Relaxed structures: P63/mmc Hf(10-10) on Fd-3m C(100)

4 cells of Hf(10-10) on 10 of C(100), with [0001] along [011]; the film is strained by +0.2% and −1.2% in the plane and +0.6% along its normal. The learned potential PET-MAD placed the film on the substrate, for up to three pairs of terminations. DFT then relaxed up to 6 Å on each side of the interface, with the rest of the substrate held and the rest of the film rigid, and the same atoms of each slab alone.

The interface (C160H20Hf40), relaxed in r2SCAN+rVV10:
220
Lattice="5.0329 0 0 0 12.5823 0 0 0 40.96" pbc="T T F"
H 2.271 1.26 6.726
H 4.787 1.26 6.726
H 2.271 3.776 6.726
H 4.787 3.776 6.726
H 2.271 6.292 6.726
H 4.787 6.292 6.726
H 2.271 8.809 6.726
H 4.787 8.809 6.726
H 2.271 11.325 6.726
H 4.787 11.325 6.726
H 1.155 1.256 7.491
H 3.671 1.256 7.491
H 1.155 3.772 7.491
H 3.671 3.772 7.491
H 1.155 6.288 7.491
H 3.671 6.288 7.491
H 1.155 8.805 7.491
H 3.671 8.805 7.491
H 1.155 11.321 7.491
H 3.671 11.321 7.491
C 0.148 1.259 7.743
C 2.665 1.259 7.743
C 0.148 3.775 7.743
C 2.665 3.775 7.743
C 0.148 6.292 7.743
C 2.665 6.292 7.743
C 0.148 8.808 7.743
C 2.665 8.808 7.743
C 0.148 11.325 7.743
C 2.665 11.325 7.743
C 2.511 0.001 8.578
C 5.028 0.001 8.578
C 2.511 2.517 8.578
C 5.028 2.517 8.578
C 2.511 5.034 8.578
C 5.028 5.034 8.578
C 2.511 7.55 8.578
C 5.028 7.55 8.578
C 2.511 10.066 8.578
C 5.028 10.066 8.578
C 1.256 0 9.477
C 3.773 0 9.477
C 1.256 2.517 9.477
C 3.773 2.517 9.477
C 1.256 5.033 9.477
C 3.773 5.033 9.477
C 1.256 7.55 9.477
C 3.773 7.55 9.477
C 1.256 10.066 9.477
C 3.773 10.066 9.477
C 1.259 1.258 10.36
C 3.775 1.258 10.36
C 1.259 3.775 10.36
C 3.775 3.775 10.36
C 1.259 6.291 10.36
C 3.775 6.291 10.36
C 1.259 8.807 10.36
C 3.775 8.807 10.36
C 1.259 11.324 10.36
C 3.775 11.324 10.36
C 0 1.258 11.248
C 2.516 1.258 11.248
C 0 3.774 11.248
C 2.516 3.774 11.248
C 0 6.291 11.248
C 2.516 6.291 11.248
C 0 8.807 11.248
C 2.516 8.807 11.248
C 0 11.324 11.248
C 2.516 11.324 11.248
C 0 0 12.134
C 2.517 0 12.134
C 0 2.517 12.134
C 2.517 2.517 12.134
C 0 5.033 12.134
C 2.517 5.033 12.134
C 0 7.549 12.134
C 2.517 7.549 12.134
C 0 10.066 12.134
C 2.517 10.066 12.134
C 1.258 0 13.024
C 3.775 0 13.024
C 1.258 2.517 13.024
C 3.775 2.517 13.024
C 1.258 5.033 13.024
C 3.775 5.033 13.024
C 1.258 7.549 13.024
C 3.775 7.549 13.024
C 1.258 10.066 13.024
C 3.775 10.066 13.024
C 1.258 1.258 13.913
C 3.775 1.258 13.913
C 1.258 3.775 13.913
C 3.775 3.775 13.913
C 1.258 6.291 13.913
C 3.775 6.291 13.913
C 1.258 8.808 13.913
C 3.775 8.808 13.913
C 1.258 11.324 13.913
C 3.775 11.324 13.913
C 0 1.258 14.803
C 2.517 1.258 14.803
C 0 3.775 14.803
C 2.517 3.775 14.803
C 0 6.291 14.803
C 2.517 6.291 14.803
C 0 8.808 14.803
C 2.517 8.808 14.803
C 0 11.324 14.803
C 2.517 11.324 14.803
C 0 0 15.693
C 2.517 0 15.693
C 0 2.517 15.693
C 2.517 2.517 15.693
C 0 5.033 15.693
C 2.517 5.033 15.693
C 0 7.549 15.693
C 2.517 7.549 15.693
C 0 10.066 15.693
C 2.517 10.066 15.693
C 1.258 0 16.582
C 3.775 0 16.582
C 1.258 2.517 16.582
C 3.775 2.517 16.582
C 1.258 5.033 16.582
C 3.775 5.033 16.582
C 1.258 7.549 16.582
C 3.775 7.549 16.582
C 1.258 10.066 16.582
C 3.775 10.066 16.582
C 1.252 1.259 17.471
C 3.783 1.26 17.469
C 1.249 3.778 17.477
C 3.784 3.777 17.476
C 1.251 6.289 17.477
C 3.78 6.288 17.478
C 1.249 8.806 17.468
C 3.782 8.806 17.471
C 1.25 11.324 17.463
C 3.783 11.324 17.462
C 2.518 1.258 18.315
C 2.517 3.777 18.326
C 2.515 6.288 18.332
C 2.514 8.808 18.312
C 2.517 11.324 18.297
C 0 1.253 18.408
C 5.032 3.772 18.419
C 0 6.291 18.418
C 0.001 8.81 18.407
C -0.001 11.325 18.399
C 2.513 10.077 19.145
C 2.517 12.57 19.146
C 2.52 2.518 19.17
C 2.516 5.03 19.202
C 2.513 7.55 19.17
C 5.032 2.509 19.334
C 5.032 5.032 19.346
C 0 7.554 19.333
C 0 10.073 19.327
C 0 12.573 19.329
C 1.352 10.074 20.135
C 3.678 10.072 20.132
C 1.354 12.576 20.134
C 3.679 12.575 20.134
C 1.354 2.507 20.16
C 3.682 2.507 20.163
C 1.348 5.032 20.192
C 3.684 5.033 20.193
C 1.351 7.559 20.163
C 3.679 7.558 20.16
C 1.689 1.223 20.968
C 3.345 1.222 20.968
C 1.687 8.844 20.967
C 3.344 8.842 20.966
C 1.709 11.325 21
C 3.324 11.323 20.999
C 1.671 3.741 21.051
C 3.361 3.741 21.051
C 1.671 6.324 21.051
C 3.361 6.325 21.051
Hf -0.001 5.033 22.311
Hf 0 2.033 22.398
Hf 0 8.033 22.398
Hf 0 11.325 22.543
Hf 2.516 0.457 23.064
Hf 2.516 9.615 23.061
Hf 2.516 3.603 23.357
Hf 2.515 6.468 23.355
Hf -0.001 0.376 25.032
Hf 5.032 9.683 25.031
Hf 5.032 3.497 25.157
Hf 5.032 6.561 25.157
Hf 2.515 11.321 25.882
Hf 2.515 1.879 26.041
Hf 2.515 8.182 26.041
Hf 2.515 5.03 26.146
Hf 5.032 1.883 27.865
Hf 5.032 5.029 27.865
Hf 5.032 8.175 27.865
Hf 5.032 11.32 27.865
Hf 2.515 0.312 28.82
Hf 2.515 3.457 28.82
Hf 2.515 6.603 28.82
Hf 2.515 9.748 28.82
Hf 5.029 0.311 30.624
Hf 5.029 3.457 30.624
Hf 5.029 6.602 30.624
Hf 5.029 9.748 30.624
Hf 2.516 1.883 31.605
Hf 2.516 5.029 31.605
Hf 2.516 8.175 31.605
Hf 2.516 11.32 31.605
Hf 0 1.879 33.371
Hf 0 5.025 33.371
Hf 0 8.17 33.371
Hf 0 11.316 33.371
Hf 2.516 0.307 34.285
Hf 2.516 3.453 34.285
Hf 2.516 6.599 34.285
Hf 2.516 9.744 34.285

The strained slab of P63/mmc Hf(10-10) alone (Hf40), relaxed in r2SCAN+rVV10:
40
Lattice="5.0329 0 0 0 12.5823 0 0 0 25.6" pbc="T T F"
Hf 0.001 1.887 6.88
Hf 0.001 5.031 6.881
Hf 0 8.178 6.88
Hf 0.001 11.322 6.881
Hf 2.518 0.314 7.778
Hf 2.517 3.459 7.777
Hf 2.518 6.605 7.778
Hf 2.518 9.751 7.777
Hf 0 0.313 9.549
Hf 0 3.458 9.549
Hf 0 6.604 9.549
Hf 0.001 9.75 9.549
Hf 2.516 1.886 10.518
Hf 2.516 5.032 10.518
Hf 2.516 8.177 10.518
Hf 2.516 11.323 10.518
Hf 0.002 1.885 12.328
Hf 0.002 5.03 12.328
Hf 0.002 8.176 12.328
Hf 0.002 11.322 12.328
Hf 2.517 0.313 13.283
Hf 2.517 3.459 13.283
Hf 2.517 6.604 13.283
Hf 2.517 9.75 13.283
Hf 5.031 0.312 15.087
Hf 5.031 3.458 15.087
Hf 5.031 6.604 15.087
Hf 5.031 9.749 15.087
Hf 2.518 1.885 16.068
Hf 2.518 5.03 16.068
Hf 2.518 8.176 16.068
Hf 2.518 11.322 16.068
Hf 0.002 1.881 17.834
Hf 0.002 5.026 17.834
Hf 0.002 8.172 17.834
Hf 0.002 11.317 17.834
Hf 2.518 0.309 18.748
Hf 2.518 3.454 18.748
Hf 2.518 6.6 18.748
Hf 2.518 9.746 18.748
